Relaxed structures from a DFT study of Si substituting for Al at the coincidence interface of Al3Sc(111) with Ti-terminated TiN(111)

They can include metastable forms and reference structures, such as a clean host or a free molecule. Learned potentials proposed many of the starting structures, and made any amorphous part.

A periodic cell (Al53N36Sc18SiTi48), relaxed in r2SCAN with the first 36 atoms held:
156
Lattice="8.6688 5.0049 0 -8.6688 5.0049 0 0 0 23.9776" pbc="T T T"
N -1.446 0.846 19.349
N 1.444 0.838 19.344
N -2.883 3.336 19.349
N -0.008 3.336 19.349
N 2.896 3.336 19.349
N 5.771 3.336 19.349
N -1.446 5.843 19.344
N 4.334 5.843 19.344
N -4.335 5.851 19.349
N 1.444 5.851 19.349
N 0.007 8.341 19.349
N 2.882 8.341 19.349
Ti 0.006 0.008 20.512
Ti 1.444 2.498 20.512
Ti -5.787 5.013 20.512
Ti -2.884 5.012 20.512
Ti -0.008 5.012 20.512
Ti 2.896 5.012 20.512
Ti 5.772 5.012 20.512
Ti -1.446 7.503 20.512
Ti 4.334 7.503 20.512
Ti -1.446 2.506 20.576
Ti 4.334 2.506 20.576
Ti 1.444 7.511 20.576
Al 0.046 1.645 22.808
Al 2.842 1.645 22.808
Al -7.225 4.228 22.808
Al -1.446 4.228 22.808
Al 4.334 4.228 22.808
Al -2.844 6.65 22.808
Al -0.047 6.65 22.808
Al 5.732 6.65 22.808
Al 2.936 6.65 22.808
Sc -4.335 4.174 23
Sc 1.444 4.174 23
Sc 7.223 4.174 23
Al 0.016 0.016 1.3
Sc -1.446 2.506 1.288
Al 1.443 2.483 1.299
Sc 4.333 2.507 1.289
Al -5.798 5.02 1.301
Al -2.874 5.021 1.301
Al -0.019 5.02 1.301
Al 2.906 5.021 1.299
Al 5.761 5.02 1.301
Al -1.447 7.489 1.3
Sc 1.444 7.511 1.288
Al 4.333 7.489 1.299
Al -1.449 0.844 3.674
Sc 1.442 0.839 3.655
Al -5.786 3.342 3.675
Al -2.89 3.342 3.676
Al -0.009 3.341 3.677
Al 2.891 3.34 3.677
Al 5.768 3.34 3.68
Sc -1.451 5.846 3.658
Sc 4.332 5.846 3.655
Al -4.339 5.853 3.679
Al 1.441 5.851 3.676
Al -0.002 8.346 3.676
Al -2.891 1.678 6.038
Al -0.01 1.677 6.036
Al 2.893 1.681 6.039
Al -7.229 4.175 6.039
Al -1.454 4.178 6.037
Al 4.329 4.169 6.04
Al -0.006 6.685 6.036
Al 2.882 6.685 6.036
Sc -4.34 4.18 6.055
Sc 1.437 4.181 6.054
Sc 7.218 4.179 6.055
Al -2.909 6.689 6.051
Al -4.339 2.537 8.416
Sc -1.447 2.514 8.424
Al 1.418 2.529 8.374
Al -5.769 5.004 8.407
Al -2.921 5.008 8.409
Al 0.001 5.01 8.402
Al 2.86 5.023 8.373
Al 5.789 5.005 8.406
Al 8.644 5.001 8.414
Al -1.459 7.543 8.41
Sc 1.438 7.512 8.424
Sc 4.288 2.535 8.495
Sc 1.476 0.898 10.672
Sc -1.453 5.849 10.681
Sc 4.3 5.788 10.672
Al -2.947 3.348 10.875
Al -5.742 3.363 10.875
Al 0.034 3.39 10.871
Al -4.326 5.761 10.879
Al 1.42 5.791 10.87
Al 7.224 5.803 10.874
Al -2.813 8.381 10.881
Al -0.034 8.393 10.875
Si 2.795 3.396 10.972
Ti -1.438 2.512 13.105
Ti 4.319 2.516 13.077
Ti 1.444 7.503 13.105
Ti -0.002 0.007 13.165
Ti -4.338 2.507 13.165
Ti 1.455 2.524 13.155
Ti -5.776 4.999 13.169
Ti -2.898 5.007 13.168
Ti 0.002 5.008 13.174
Ti 2.88 4.993 13.155
Ti 5.789 5.012 13.168
Ti -1.447 7.521 13.168
N -2.882 1.679 14.329
N -0.005 1.678 14.33
N 2.897 1.677 14.325
N -4.335 4.173 14.333
N -1.446 4.167 14.332
N 1.445 4.175 14.339
N 4.334 4.166 14.325
N 7.226 4.176 14.333
N -2.9 6.683 14.324
N 0.006 6.683 14.332
N 2.882 6.679 14.33
N 1.443 9.17 14.328
Ti -1.446 0.835 15.561
Ti 1.445 0.838 15.556
Ti -5.778 3.343 15.562
Ti -2.893 3.34 15.563
Ti 0.001 3.34 15.562
Ti 2.889 3.34 15.562
Ti 5.781 3.34 15.559
Ti -4.333 5.841 15.558
Ti -1.445 5.842 15.56
Ti 1.446 5.842 15.562
Ti 4.334 5.842 15.556
Ti -0.002 8.347 15.563
N 0 0.005 16.838
N -4.336 2.505 16.838
N -1.445 2.507 16.839
N 1.445 2.507 16.838
N 4.334 2.506 16.837
N -5.78 5.009 16.837
N -2.892 5.009 16.838
N -0.001 5.009 16.84
N 2.889 5.008 16.838
N 5.779 5.009 16.837
N -1.447 7.512 16.838
N 1.444 7.511 16.839
Ti -2.892 1.671 18.117
Ti 0.002 1.672 18.116
Ti 2.887 1.671 18.116
Ti -7.225 4.177 18.117
Ti -4.336 4.175 18.12
Ti -1.447 4.178 18.117
Ti 1.444 4.176 18.12
Ti 4.334 4.178 18.116
Ti 7.223 4.175 18.12
Ti -2.889 6.677 18.115
Ti -0.004 6.677 18.117
Ti 2.891 6.676 18.116

A periodic cell (Al53N36Sc18SiTi48), relaxed in r2SCAN with the first 36 atoms held:
156
Lattice="8.6688 5.0049 0 -8.6688 5.0049 0 0 0 23.9776" pbc="T T T"
N -1.446 0.846 19.349
N 1.444 0.838 19.344
N -2.883 3.336 19.349
N -0.008 3.336 19.349
N 2.896 3.336 19.349
N 5.771 3.336 19.349
N -1.446 5.843 19.344
N 4.334 5.843 19.344
N -4.335 5.851 19.349
N 1.444 5.851 19.349
N 0.007 8.341 19.349
N 2.882 8.341 19.349
Ti 0.006 0.008 20.512
Ti 1.444 2.498 20.512
Ti -5.787 5.013 20.512
Ti -2.884 5.012 20.512
Ti -0.008 5.012 20.512
Ti 2.896 5.012 20.512
Ti 5.772 5.012 20.512
Ti -1.446 7.503 20.512
Ti 4.334 7.503 20.512
Ti -1.446 2.506 20.576
Ti 4.334 2.506 20.576
Ti 1.444 7.511 20.576
Al 0.046 1.645 22.808
Al 2.842 1.645 22.808
Al -7.225 4.228 22.808
Al -1.446 4.228 22.808
Al 4.334 4.228 22.808
Al -2.844 6.65 22.808
Al -0.047 6.65 22.808
Al 5.732 6.65 22.808
Al 2.936 6.65 22.808
Sc -4.335 4.174 23
Sc 1.444 4.174 23
Sc 7.223 4.174 23
Al 0.013 0.02 1.298
Sc -1.449 2.51 1.287
Al 1.439 2.488 1.302
Sc 4.329 2.51 1.287
Al -5.802 5.023 1.299
Al -2.877 5.024 1.298
Al -0.021 5.022 1.3
Al 2.901 5.022 1.302
Al 5.756 5.022 1.3
Al -1.45 7.492 1.297
Sc 1.44 7.513 1.287
Al 4.328 7.49 1.298
Sc 1.436 0.843 3.656
Al -1.452 0.853 3.675
Al -2.895 3.344 3.671
Al -0.011 3.348 3.68
Al 2.876 3.349 3.684
Al 5.762 3.347 3.674
Sc 4.326 5.85 3.656
Al -4.347 5.856 3.673
Sc -1.457 5.851 3.652
Al 1.434 5.851 3.68
Al -0.005 8.35 3.671
Al 2.874 8.346 3.675
Al -2.893 1.687 6.037
Al -0.013 1.684 6.035
Al 2.876 1.684 6.033
Sc -4.348 4.182 6.047
Al -1.468 4.189 6.022
Al 4.319 4.183 6.034
Sc 7.212 4.186 6.048
Al -2.91 6.691 6.029
Al -0.022 6.692 6.022
Al 2.874 6.686 6.034
Al 1.432 9.179 6.039
Sc 1.406 4.199 6.104
Al -4.344 2.534 8.403
Al 1.445 2.527 8.418
Sc 4.32 2.516 8.416
Sc -1.42 2.573 8.418
Al -5.784 4.99 8.403
Al -2.946 5.013 8.389
Si -0.002 5.011 8.367
Al 2.875 5.001 8.418
Al 5.795 5.024 8.403
Al 8.644 5.005 8.403
Sc 1.4 7.458 8.417
Al -1.475 7.561 8.389
Sc -1.403 5.821 10.609
Sc 1.444 0.845 10.681
Sc 4.33 5.843 10.681
Al -5.737 3.372 10.866
Al -2.932 3.375 10.868
Al 0.062 3.361 10.889
Al 2.845 3.368 10.877
Al -4.324 5.793 10.87
Al 1.458 5.781 10.888
Al 7.219 5.793 10.865
Al -2.839 8.363 10.872
Al -0.05 8.366 10.869
Ti -1.444 2.502 13.105
Ti 4.333 2.508 13.105
Ti 1.449 7.514 13.105
Ti -4.33 2.513 13.162
Ti 1.448 2.512 13.174
Ti -5.769 5.006 13.166
Ti -2.893 5.006 13.162
Ti 0.009 5.004 13.158
Ti 2.887 5.005 13.174
Ti 5.787 5.002 13.166
Ti 8.665 5.003 13.162
Ti -1.443 7.516 13.162
N -2.882 1.675 14.329
N -0.007 1.674 14.332
N 2.899 1.675 14.333
N -4.331 4.174 14.332
N -1.443 4.165 14.325
N 1.445 4.175 14.335
N 4.337 4.165 14.332
N 7.227 4.172 14.332
N -2.895 6.68 14.325
N 0.009 6.681 14.325
N 2.885 6.682 14.332
N 1.447 9.172 14.329
Ti -1.444 0.833 15.561
Ti 1.446 0.836 15.559
Ti -5.775 3.341 15.561
Ti -2.89 3.34 15.561
Ti 0.003 3.342 15.561
Ti 2.889 3.34 15.565
Ti 5.784 3.339 15.561
Ti -4.331 5.84 15.561
Ti -1.443 5.841 15.554
Ti 1.445 5.84 15.561
Ti 4.336 5.842 15.559
Ti -0.001 8.345 15.561
N 0 0.003 16.839
N -4.334 2.506 16.839
N -1.445 2.505 16.839
N 1.445 2.506 16.84
N 4.335 2.506 16.84
N -5.778 5.008 16.839
N -2.889 5.008 16.838
N 0 5.009 16.839
N 2.89 5.009 16.84
N 5.78 5.008 16.839
N -1.444 7.51 16.838
N 1.446 7.511 16.839
Ti -2.892 1.671 18.117
Ti 0.002 1.671 18.116
Ti 2.887 1.671 18.117
Ti -7.225 4.177 18.117
Ti -4.335 4.175 18.12
Ti -1.445 4.177 18.117
Ti 1.444 4.175 18.121
Ti 4.334 4.177 18.117
Ti 7.224 4.175 18.12
Ti -2.888 6.676 18.116
Ti -0.003 6.676 18.116
Ti 2.892 6.676 18.116

A slab (Al53N36Sc18SiTi48, net moment 7.5 μB), relaxed in r2SCAN with the first 36 atoms held:
156
Lattice="8.6688 5.0049 0 -8.6688 5.0049 0 0 0 34.71" pbc="T T F"
N -1.446 0.846 12.681
N 1.444 0.838 12.676
N -2.883 3.336 12.681
N -0.008 3.336 12.681
N 2.896 3.336 12.681
N 5.771 3.336 12.681
N -1.446 5.843 12.676
N 4.333 5.843 12.676
N -4.336 5.851 12.681
N 1.444 5.851 12.681
N 0.006 8.341 12.681
N 2.881 8.341 12.681
Ti 0.006 0.007 13.844
Ti 1.444 2.498 13.844
Ti -5.787 5.012 13.844
Ti -2.884 5.012 13.844
Ti -0.008 5.012 13.844
Ti 2.895 5.012 13.844
Ti 5.772 5.012 13.844
Ti -1.446 7.503 13.844
Ti 4.333 7.503 13.844
Ti -1.446 2.506 13.908
Ti 4.334 2.506 13.908
Ti 1.444 7.511 13.908
Al 0.046 1.645 16.14
Al 2.842 1.645 16.14
Al -7.225 4.228 16.14
Al -1.446 4.228 16.14
Al 4.334 4.228 16.14
Al -2.844 6.65 16.14
Al -0.048 6.65 16.14
Al 5.732 6.65 16.14
Al 2.935 6.65 16.14
Sc -4.336 4.174 16.332
Sc 1.444 4.174 16.332
Sc 7.223 4.174 16.332
Ti 0 0.002 6.499
Ti -4.335 2.505 6.499
Ti -1.445 2.505 6.501
Ti 1.445 2.505 6.499
Ti 4.334 2.505 6.501
Ti -5.78 5.007 6.499
Ti -2.89 5.007 6.499
Ti 0 5.007 6.499
Ti 2.889 5.007 6.499
Ti 5.779 5.007 6.499
Ti -1.445 7.51 6.499
Ti 1.445 7.51 6.501
N -2.89 1.672 7.662
N -0.001 1.672 7.662
N 2.889 1.672 7.662
N -7.225 4.174 7.662
N -4.335 4.174 7.662
N -1.446 4.174 7.662
N 1.444 4.174 7.662
N 4.334 4.174 7.662
N 7.223 4.174 7.662
N -2.89 6.676 7.663
N -0.001 6.677 7.662
N 2.889 6.676 7.662
Ti -1.446 0.837 8.893
Ti 1.444 0.837 8.89
Ti -5.78 3.34 8.893
Ti -2.891 3.34 8.893
Ti 0 3.34 8.893
Ti 2.888 3.34 8.893
Ti 5.779 3.34 8.893
Ti -4.335 5.842 8.893
Ti -1.446 5.842 8.89
Ti 1.444 5.842 8.893
Ti 4.334 5.842 8.89
Ti -0.001 8.345 8.893
N -0.002 0.003 10.173
N -4.335 2.507 10.173
N -1.446 2.506 10.175
N 1.444 2.507 10.173
N 4.333 2.506 10.175
N -5.779 5.008 10.173
N -2.891 5.008 10.173
N 0 5.008 10.173
N 2.888 5.008 10.173
N 5.779 5.008 10.173
N -1.446 7.512 10.173
N 1.444 7.511 10.175
Ti -2.892 1.671 11.452
Ti 0 1.671 11.452
Ti 2.887 1.671 11.452
Ti -7.225 4.176 11.452
Ti -4.336 4.175 11.453
Ti -1.446 4.176 11.452
Ti 1.444 4.175 11.453
Ti 4.333 4.176 11.452
Ti 7.223 4.175 11.453
Ti -2.889 6.676 11.451
Ti -0.002 6.676 11.452
Ti 2.89 6.676 11.451
Al 0.015 0.017 18.61
Sc -1.446 2.507 18.591
Al 1.443 2.484 18.608
Sc 4.333 2.507 18.591
Al -5.797 5.021 18.611
Al -2.874 5.022 18.61
Al -0.018 5.021 18.611
Al 2.906 5.022 18.609
Al 5.761 5.021 18.611
Al -1.447 7.489 18.609
Sc 1.443 7.512 18.591
Al 4.332 7.49 18.608
Al -1.449 0.847 20.984
Sc 1.442 0.843 20.964
Al -5.787 3.343 20.985
Al -2.892 3.343 20.984
Al -0.008 3.342 20.983
Al 2.89 3.342 20.983
Al 5.771 3.342 20.986
Sc -1.449 5.848 20.967
Sc 4.331 5.847 20.964
Al -4.338 5.853 20.986
Al 1.441 5.854 20.983
Al -0.002 8.349 20.984
Al -2.895 1.677 23.348
Al -0.006 1.679 23.343
Al 2.889 1.681 23.347
Al -7.228 4.184 23.349
Al -1.452 4.182 23.348
Al 4.33 4.179 23.348
Al -0.004 6.687 23.347
Al 2.884 6.686 23.343
Sc -4.339 4.18 23.356
Sc 1.438 4.184 23.352
Sc 7.221 4.183 23.356
Al -2.9 6.687 23.355
Sc -1.45 2.518 25.682
Sc 4.317 2.525 25.707
Al 1.431 2.558 25.725
Al 0.005 5.014 25.739
Al 2.845 5.006 25.73
Sc 1.44 7.522 25.682
Al -4.341 2.541 25.76
Al -5.761 5.003 25.751
Al -2.927 5 25.757
Al 5.8 5.007 25.75
Al 8.644 5.009 25.763
Al -1.448 7.56 25.753
Sc 1.478 0.922 28.035
Sc 4.29 5.793 28.036
Sc -1.458 5.865 28.04
Si 2.829 3.386 28.064
Al -1.449 0.836 28.223
Al -2.938 3.346 28.198
Al -5.767 3.365 28.224
Al 0.02 3.401 28.18
Al -4.314 5.832 28.201
Al 1.414 5.816 28.182
Al -2.855 8.353 28.2
Al -0.018 8.401 28.198

A slab (Al53N36Sc18SiTi48, net moment 7.5 μB), relaxed in r2SCAN with the first 36 atoms held:
156
Lattice="8.6688 5.0049 0 -8.6688 5.0049 0 0 0 34.71" pbc="T T F"
N -1.446 0.846 12.681
N 1.444 0.838 12.676
N -2.883 3.336 12.681
N -0.008 3.336 12.681
N 2.896 3.336 12.681
N 5.771 3.336 12.681
N -1.446 5.843 12.676
N 4.333 5.843 12.676
N -4.336 5.851 12.681
N 1.444 5.851 12.681
N 0.006 8.341 12.681
N 2.881 8.341 12.681
Ti 0.006 0.007 13.844
Ti 1.444 2.498 13.844
Ti -5.787 5.012 13.844
Ti -2.884 5.012 13.844
Ti -0.008 5.012 13.844
Ti 2.895 5.012 13.844
Ti 5.772 5.012 13.844
Ti -1.446 7.503 13.844
Ti 4.333 7.503 13.844
Ti -1.446 2.506 13.908
Ti 4.334 2.506 13.908
Ti 1.444 7.511 13.908
Al 0.046 1.645 16.14
Al 2.842 1.645 16.14
Al -7.225 4.228 16.14
Al -1.446 4.228 16.14
Al 4.334 4.228 16.14
Al -2.844 6.65 16.14
Al -0.048 6.65 16.14
Al 5.732 6.65 16.14
Al 2.935 6.65 16.14
Sc -4.336 4.174 16.332
Sc 1.444 4.174 16.332
Sc 7.223 4.174 16.332
Ti 0 0.002 6.499
Ti -4.335 2.505 6.499
Ti -1.445 2.505 6.501
Ti 1.445 2.505 6.499
Ti 4.334 2.505 6.501
Ti -5.78 5.007 6.499
Ti -2.89 5.007 6.499
Ti 0 5.007 6.499
Ti 2.889 5.007 6.499
Ti 5.779 5.007 6.499
Ti -1.445 7.51 6.499
Ti 1.445 7.51 6.501
N -2.89 1.672 7.662
N -0.001 1.672 7.662
N 2.889 1.672 7.662
N -7.225 4.174 7.662
N -4.335 4.174 7.662
N -1.446 4.174 7.662
N 1.444 4.174 7.662
N 4.334 4.174 7.662
N 7.223 4.174 7.662
N -2.89 6.676 7.663
N -0.001 6.677 7.662
N 2.889 6.676 7.662
Ti -1.446 0.837 8.893
Ti 1.444 0.837 8.89
Ti -5.78 3.34 8.893
Ti -2.891 3.34 8.893
Ti 0 3.34 8.893
Ti 2.888 3.34 8.893
Ti 5.779 3.34 8.893
Ti -4.335 5.842 8.893
Ti -1.446 5.842 8.89
Ti 1.444 5.842 8.893
Ti 4.334 5.842 8.89
Ti -0.001 8.345 8.893
N -0.002 0.003 10.173
N -4.335 2.507 10.173
N -1.446 2.506 10.175
N 1.444 2.507 10.173
N 4.334 2.506 10.175
N -5.779 5.008 10.173
N -2.891 5.008 10.173
N 0 5.008 10.173
N 2.888 5.008 10.173
N 5.779 5.008 10.173
N -1.446 7.512 10.173
N 1.444 7.511 10.175
Ti -2.892 1.671 11.452
Ti 0 1.671 11.452
Ti 2.887 1.671 11.452
Ti -7.225 4.176 11.452
Ti -4.336 4.175 11.453
Ti -1.446 4.176 11.451
Ti 1.444 4.175 11.453
Ti 4.333 4.176 11.452
Ti 7.223 4.175 11.453
Ti -2.889 6.676 11.452
Ti -0.002 6.676 11.452
Ti 2.89 6.676 11.451
Al 0.017 0.018 18.608
Sc -1.446 2.506 18.591
Al 1.442 2.486 18.611
Sc 4.332 2.508 18.592
Al -5.798 5.022 18.61
Al -2.873 5.022 18.607
Al -0.018 5.02 18.611
Al 2.903 5.021 18.612
Al 5.76 5.02 18.61
Al -1.446 7.489 18.606
Sc 1.444 7.511 18.591
Al 4.332 7.488 18.607
Sc 1.443 0.841 20.965
Al -1.446 0.85 20.985
Al -2.888 3.341 20.982
Al -0.003 3.343 20.988
Al 2.882 3.346 20.996
Al 5.769 3.342 20.983
Sc -1.449 5.847 20.961
Al 1.443 5.847 20.988
Sc 4.333 5.846 20.965
Al -4.339 5.853 20.982
Al 0.002 8.346 20.981
Al 2.88 8.343 20.986
Al -0.001 1.678 23.348
Al 2.882 1.678 23.348
Sc -4.34 4.179 23.346
Al -1.457 4.186 23.331
Sc 7.221 4.183 23.347
Al -2.896 6.685 23.336
Al -0.012 6.687 23.329
Al 2.888 6.681 23.348
Al -2.887 1.681 23.351
Al -7.228 4.174 23.354
Sc 1.419 4.194 23.403
Al 4.328 4.185 23.35
Al -4.336 2.538 25.749
Sc 4.34 2.509 25.681
Sc -1.408 2.575 25.687
Al -2.943 5.002 25.714
Si 0.054 4.983 25.723
Sc 1.406 7.453 25.686
Al -1.461 7.571 25.71
Al 1.462 2.531 25.766
Al -5.767 4.979 25.75
Al 2.883 4.989 25.77
Al 5.816 5.02 25.75
Al 8.649 5.002 25.751
Sc -1.39 5.822 27.904
Sc -7.211 5.842 28.041
Sc 4.351 5.848 28.041
Al 0.058 3.347 28.231
Al 2.891 3.349 28.218
Al -5.747 3.35 28.209
Al -2.9 3.362 28.179
Al -4.309 5.807 28.184
Al 1.476 5.804 28.228
Al 7.24 5.825 28.205
Al -2.838 8.356 28.189
Al -0.015 8.356 28.178

A slab (Al53N36Sc18SiTi48, net moment 5.7 μB), relaxed in r2SCAN with the first 36 atoms held:
156
Lattice="8.6688 5.0049 0 -8.6688 5.0049 0 0 0 34.71" pbc="T T F"
N -1.446 0.846 12.681
N 1.444 0.838 12.676
N -2.883 3.336 12.681
N -0.008 3.336 12.681
N 2.896 3.336 12.681
N 5.771 3.336 12.681
N -1.446 5.843 12.676
N 4.333 5.843 12.676
N -4.336 5.851 12.681
N 1.444 5.851 12.681
N 0.006 8.341 12.681
N 2.881 8.341 12.681
Ti 0.006 0.007 13.844
Ti 1.444 2.498 13.844
Ti -5.787 5.012 13.844
Ti -2.884 5.012 13.844
Ti -0.008 5.012 13.844
Ti 2.895 5.012 13.844
Ti 5.772 5.012 13.844
Ti -1.446 7.503 13.844
Ti 4.333 7.503 13.844
Ti -1.446 2.506 13.908
Ti 4.334 2.506 13.908
Ti 1.444 7.511 13.908
Al 0.046 1.645 16.14
Al 2.842 1.645 16.14
Al -7.225 4.228 16.14
Al -1.446 4.228 16.14
Al 4.334 4.228 16.14
Al -2.844 6.65 16.14
Al -0.048 6.65 16.14
Al 5.732 6.65 16.14
Al 2.935 6.65 16.14
Sc -4.336 4.174 16.332
Sc 1.444 4.174 16.332
Sc 7.223 4.174 16.332
Si 2.892 3.34 4.597
Ti -0.008 0.011 6.499
Ti -1.442 2.494 6.501
Ti 1.448 2.508 6.489
Ti 4.33 2.507 6.492
Ti -5.779 5.03 6.486
Ti -2.883 5.016 6.499
Ti 0.02 4.995 6.485
Ti 2.889 5.003 6.489
Ti 5.759 4.995 6.486
Ti -1.449 7.499 6.5
Ti 1.456 7.512 6.501
Ti 4.323 7.511 6.498
N -0.014 1.664 7.669
N 2.889 1.671 7.671
N -7.224 4.178 7.655
N -4.336 4.178 7.655
N -1.441 4.173 7.655
N 1.443 4.174 7.671
N 4.334 4.174 7.672
N 7.219 4.173 7.655
N -2.878 6.669 7.669
N 0.003 6.674 7.655
N 2.889 6.691 7.669
N 5.775 6.674 7.655
Ti 1.435 0.837 8.895
Ti -5.779 3.346 8.889
Ti -2.891 3.34 8.89
Ti -0.005 3.333 8.898
Ti 2.888 3.34 8.889
Ti -4.326 5.842 8.898
Ti -1.441 5.839 8.886
Ti 1.448 5.849 8.898
Ti 4.329 5.85 8.895
Ti 7.218 5.839 8.889
Ti -2.885 8.338 8.898
Ti -0.001 8.345 8.89
N -0.004 0.002 10.172
N -4.335 2.509 10.172
N -1.448 2.505 10.174
N 1.442 2.506 10.175
N 4.336 2.505 10.177
N -5.779 5.012 10.171
N -2.889 5.006 10.172
N 0.004 5.005 10.171
N 2.888 5.01 10.175
N 5.775 5.006 10.171
N -1.444 7.511 10.172
N 1.444 7.513 10.174
Ti 2.887 1.672 11.45
Ti 4.332 4.176 11.45
Ti -2.892 1.671 11.451
Ti -0.001 1.671 11.453
Ti -7.225 4.177 11.45
Ti -4.336 4.175 11.451
Ti -1.445 4.177 11.45
Ti 1.445 4.174 11.45
Ti 7.222 4.175 11.451
Ti -2.888 6.676 11.453
Ti -0.003 6.676 11.45
Ti 2.89 6.678 11.453
Al 0.019 0.016 18.607
Sc -1.443 2.506 18.59
Al 1.446 2.484 18.609
Sc 4.335 2.506 18.596
Al -5.796 5.02 18.61
Al -2.872 5.02 18.609
Al -0.017 5.019 18.612
Al 2.907 5.019 18.609
Al 5.762 5.019 18.611
Al -1.445 7.488 18.608
Sc 1.445 7.51 18.589
Al 4.334 7.486 18.607
Al -1.446 0.844 20.98
Sc 1.446 0.841 20.964
Al -5.783 3.342 20.98
Al -2.891 3.341 20.977
Al -0.004 3.34 20.985
Al 2.892 3.341 20.99
Al 5.771 3.341 20.99
Sc -1.45 5.847 20.966
Al 1.446 5.85 20.984
Sc 4.333 5.842 20.965
Al -4.337 5.853 20.988
Al 0 8.349 20.978
Al -2.894 1.673 23.337
Al -7.224 4.182 23.338
Al -1.453 4.173 23.331
Al -0.001 6.69 23.332
Al 0.011 1.673 23.352
Al 2.894 1.683 23.356
Sc -4.338 4.176 23.351
Sc 1.436 4.184 23.358
Al 4.331 4.171 23.357
Sc 7.225 4.184 23.352
Al -2.895 6.684 23.364
Al 2.898 6.674 23.352
Sc -1.458 2.505 25.657
Al -5.77 5.02 25.742
Al -2.908 4.987 25.728
Al -0.007 5.016 25.717
Al 5.777 5.003 25.741
Al -1.432 7.549 25.73
Sc 1.444 7.53 25.66
Al -4.337 2.548 25.767
Al 1.428 2.548 25.753
Sc 4.322 2.519 25.768
Al 2.851 5.007 25.757
Al 8.64 5 25.766
Sc -1.43 5.842 28.021
Sc 1.49 0.879 28.057
Al -0.039 3.366 28.143
Al -4.275 5.669 28.099
Sc 4.328 5.796 28.056
Al 1.411 5.874 28.147
Al -2.702 8.392 28.101
Al -1.408 0.841 28.224
Al -2.89 3.311 28.203
Al 2.914 8.323 28.225
Al 0.031 8.369 28.199
